Relaxed structures: Ibam SiSe2(110) on Pnma GeSe(100)

3 cells of SiSe2(110) on 6 of GeSe(100), with [001] along [011]; the film is strained by +3.2% and +0.9% in the plane and −0.3% along its normal. The learned potential PET-MAD placed the film on the substrate, for up to three pairs of terminations. DFT then relaxed up to 6 Å on each side of the interface, with the rest of the substrate held and the rest of the film rigid, and the same atoms of each slab alone.

The strained slab of Ibam SiSe2(110) alone (48 Se and 24 Si atoms), relaxed in r2SCAN+rVV10:
72
Lattice="3.7854 4.5711 0 -15.1417 9.1422 0 0 0 32" pbc="T T F"
Se -1.034 4.029 6.698
Se -7.344 5.556 6.7
Se -9.867 11.648 6.7
Se 2.407 5.031 7.996
Se -3.902 6.557 7.995
Se -10.211 8.078 7.997
Si -1.727 2.683 8.406
Si 0.156 4.974 8.402
Si -6.152 6.5 8.403
Si -12.462 8.021 8.403
Si -4.251 8.78 8.407
Si -10.56 10.301 8.407
Se -3.985 2.631 8.778
Se -6.508 8.727 8.783
Se -12.818 10.248 8.78
Se -0.532 3.623 10.113
Se -6.837 5.146 10.113
Se -9.364 11.241 10.114
Se -0.484 0.323 11.747
Se -3.008 6.417 11.747
Se -9.317 7.941 11.747
Se -3.339 2.848 12.983
Se -5.862 8.943 12.983
Se -12.172 10.466 12.983
Si 0.734 1.24 13.455
Si 2.622 3.533 13.459
Si -3.687 5.057 13.459
Si -9.996 6.581 13.459
Si -1.79 7.335 13.455
Si -8.099 8.858 13.455
Se 0.385 3.447 13.935
Se -5.924 4.971 13.935
Se -8.447 11.066 13.935
Se -2.472 5.976 15.168
Se -8.781 7.499 15.168
Se -11.305 13.594 15.168
Se -2.954 2.453 16.829
Se -5.478 8.548 16.829
Se -11.787 10.072 16.829
Se 0.5 3.455 18.065
Se -5.809 4.978 18.065
Se -8.333 11.073 18.065
Si -1.737 3.371 18.537
Si -8.046 4.894 18.537
Si 0.152 5.664 18.541
Si -6.157 7.188 18.541
Si -12.466 8.711 18.541
Si -10.569 10.989 18.537
Se -2.085 5.578 19.017
Se -8.394 7.102 19.017
Se -10.918 13.196 19.017
Se -2.419 2.012 20.249
Se -4.942 8.107 20.249
Se -11.252 9.63 20.249
Se 1.388 3.278 21.886
Se -4.921 4.802 21.886
Se -7.445 10.897 21.886
Se -1.469 5.795 23.224
Se -7.778 7.319 23.224
Se -14.087 8.843 23.224
Si 0.697 1.929 23.597
Si -5.612 3.452 23.597
Si 2.582 4.219 23.594
Si -3.727 5.742 23.594
Si -10.037 7.266 23.594
Si -8.136 9.547 23.597
Se -1.554 1.871 24.001
Se -4.077 7.966 24.001
Se -10.386 9.49 24.001
Se 1.885 2.874 25.302
Se -4.425 4.397 25.302
Se -6.948 10.492 25.302
